Relaxed structures from a DFT study of a free-standing 1.03 nm diameter [001] nanowire of WSi2 (I4/mmm); 48 atoms per repeat

They can include metastable forms, forms that only their symmetry keeps from distorting, and reference structures, such as a clean host or a free molecule. Many lattices were held, and may come from another functional.

A wire (32 Si and 16 W atoms), relaxed in PBEsol:
48
Lattice="7.8023 0 0 0 20.6 0 0 -10.3 17.8401" pbc="T F F"
Si 1.308 5.15 4.144
Si 6.494 5.15 4.144
W 3.901 5.15 4.318
Si 2.628 3.555 5.749
Si 5.175 3.555 5.749
Si 2.628 6.745 5.749
Si 5.175 6.745 5.749
W 0 3.649 5.811
W 0 6.651 5.811
Si 1.273 1.978 7.325
Si 6.529 1.978 7.325
Si 1.323 5.15 7.317
Si 6.48 5.15 7.317
Si 1.273 8.322 7.325
Si 6.529 8.322 7.325
W 3.901 2.041 7.419
W 3.901 5.15 7.387
W 3.901 8.259 7.419
Si 2.593 0.374 8.92
Si 5.209 0.374 8.92
W 0 0.548 8.92
Si 2.578 3.547 8.92
Si 5.224 3.547 8.92
W 0 3.617 8.92
W 0 6.683 8.92
Si 2.578 6.753 8.92
Si 5.224 6.753 8.92
W 0 9.752 8.92
Si 2.593 9.926 8.92
Si 5.209 9.926 8.92
W 3.901 2.041 10.421
W 3.901 8.259 10.421
Si 1.273 1.978 10.515
Si 6.529 1.978 10.515
Si 1.323 5.15 10.523
W 3.901 5.15 10.453
Si 6.48 5.15 10.523
Si 1.273 8.322 10.515
Si 6.529 8.322 10.515
W 0 3.649 12.029
W 0 6.651 12.029
Si 2.628 3.555 12.092
Si 5.175 3.555 12.092
Si 2.628 6.745 12.092
Si 5.175 6.745 12.092
W 3.901 5.15 13.522
Si 1.308 5.15 13.696
Si 6.494 5.15 13.696

A wire (32 Si and 16 W atoms), relaxed in r2SCAN:
48
Lattice="7.8023 0 0 0 20.6 0 0 -10.3 17.8401" pbc="T F F"
Si 1.307 5.15 4.141
Si 6.495 5.15 4.141
W 3.901 5.15 4.302
Si 2.632 3.56 5.744
Si 5.17 3.56 5.744
Si 2.632 6.74 5.744
Si 5.17 6.74 5.744
W 0 3.651 5.814
W 0 6.649 5.814
Si 1.269 1.974 7.33
Si 6.533 1.974 7.33
Si 1.321 5.15 7.319
Si 6.482 5.15 7.319
Si 1.269 8.326 7.33
Si 6.533 8.326 7.33
W 3.901 2.044 7.421
W 3.901 5.15 7.38
W 3.901 8.256 7.421
Si 2.594 0.37 8.92
Si 5.208 0.37 8.92
W 0 0.531 8.92
Si 2.58 3.549 8.92
Si 5.222 3.549 8.92
W 0 3.61 8.92
W 0 6.69 8.92
Si 2.58 6.751 8.92
Si 5.222 6.751 8.92
W 0 9.769 8.92
Si 2.594 9.93 8.92
Si 5.208 9.93 8.92
W 3.901 2.044 10.419
W 3.901 8.256 10.419
Si 1.269 1.974 10.51
Si 6.533 1.974 10.51
Si 1.321 5.15 10.521
Si 6.482 5.15 10.521
W 3.901 5.15 10.46
Si 1.269 8.326 10.51
Si 6.533 8.326 10.51
W 0 3.651 12.027
W 0 6.649 12.027
Si 2.632 3.56 12.096
Si 5.17 3.56 12.096
Si 2.632 6.74 12.096
Si 5.17 6.74 12.096
W 3.901 5.15 13.539
Si 1.307 5.15 13.7
Si 6.495 5.15 13.7
